Relaxed structures: In0.5625Al0.1875Ga0.25As/In0.5625Al0.4375As on InP(001)

Each layer is strained to the substrate's lattice, and an alloy is one quasirandom cell.

A superlattice of the two layers (Al15As48Ga5In28), relaxed in r2SCAN:
96
Lattice="8.3226 0 0 0 8.3226 0 0 0 35.4343" pbc="T T T"
In 4.191 0 0.749
In 8.288 0 0.695
Ga 4.196 4.157 0.703
In 8.296 4.161 0.734
As 2.198 4.155 2.125
As 6.129 4.077 2.223
As 2.064 8.32 2.244
As 6.255 0.095 2.343
Al 6.208 2.122 3.727
In 6.209 6.21 3.737
In 2.12 2.116 3.761
In 2.126 6.199 3.754
As 8.208 2.197 5.158
As 4.284 2.078 5.274
As 8.312 6.139 5.252
As 4.184 6.248 5.368
Al 4.211 0.017 6.677
In 8.259 0.026 6.662
Ga 4.211 4.147 6.663
Ga 8.267 4.149 6.653
As 2.075 4.145 7.916
As 2.181 0.011 8.018
As 6.241 4.155 8.111
As 6.125 8.322 8.219
In 2.114 2.115 9.534
Al 6.213 2.108 9.532
In 2.112 6.203 9.529
Ga 6.21 6.202 9.537
As 8.222 2.073 10.915
As 8.215 6.249 10.945
As 4.268 2.198 11.018
As 4.27 6.131 11.05
In 4.216 0.02 12.477
In 8.256 0.018 12.521
Ga 4.224 4.144 12.509
In 8.27 4.144 12.49
As 2.18 4.158 13.875
As 2.097 -0.001 13.983
As 6.149 4.055 14.039
As 6.21 0.112 14.151
In 2.125 2.112 15.511
In 2.135 6.207 15.503
In 6.203 6.214 15.52
Al 6.2 2.115 15.561
As 8.235 2.091 16.934
As 0.005 6.237 16.999
As 4.251 2.176 17.075
As 4.172 6.154 17.141
In 8.288 0.012 18.54
Al 4.191 4.156 18.545
In 8.293 4.151 18.533
In 4.191 0.013 18.588
As 2.175 4.228 19.946
As 6.147 4.154 20.047
As 2.066 8.252 20.1
As 6.253 0.009 20.202
Al 2.091 6.188 21.426
In 2.091 2.131 21.517
Al 6.23 2.131 21.478
Al 6.231 6.194 21.452
As 0.003 6.123 22.784
As 4.157 6.137 22.802
As 8.202 2.186 22.932
As 4.283 2.177 22.952
Al 4.194 4.201 24.326
Al 8.29 4.199 24.324
In 4.196 8.275 24.328
In 8.28 8.274 24.327
As 2.08 4.169 25.619
As 6.242 4.283 25.736
As 2.086 0.004 25.83
As 6.229 8.218 25.949
In 2.1 2.15 27.299
In 6.228 2.147 27.3
In 2.098 6.184 27.299
Al 6.229 6.188 27.298
As 8.215 6.22 28.714
As 0.004 2.088 28.842
As 4.276 6.113 28.783
As 4.163 2.199 28.911
Al 4.196 4.201 30.325
In 4.196 8.277 30.281
In 8.28 8.271 30.338
In 8.286 4.199 30.35
As 2.187 4.297 31.737
As 2.103 8.191 31.834
As 6.132 4.171 31.854
As 6.209 8.317 31.952
In 2.12 2.111 33.188
Al 6.204 2.112 33.233
Al 2.122 6.209 33.27
Al 6.209 6.213 33.255
As 8.233 2.101 34.583
As 8.315 6.22 34.551
As 4.252 2.164 34.708
As 4.18 6.156 34.678
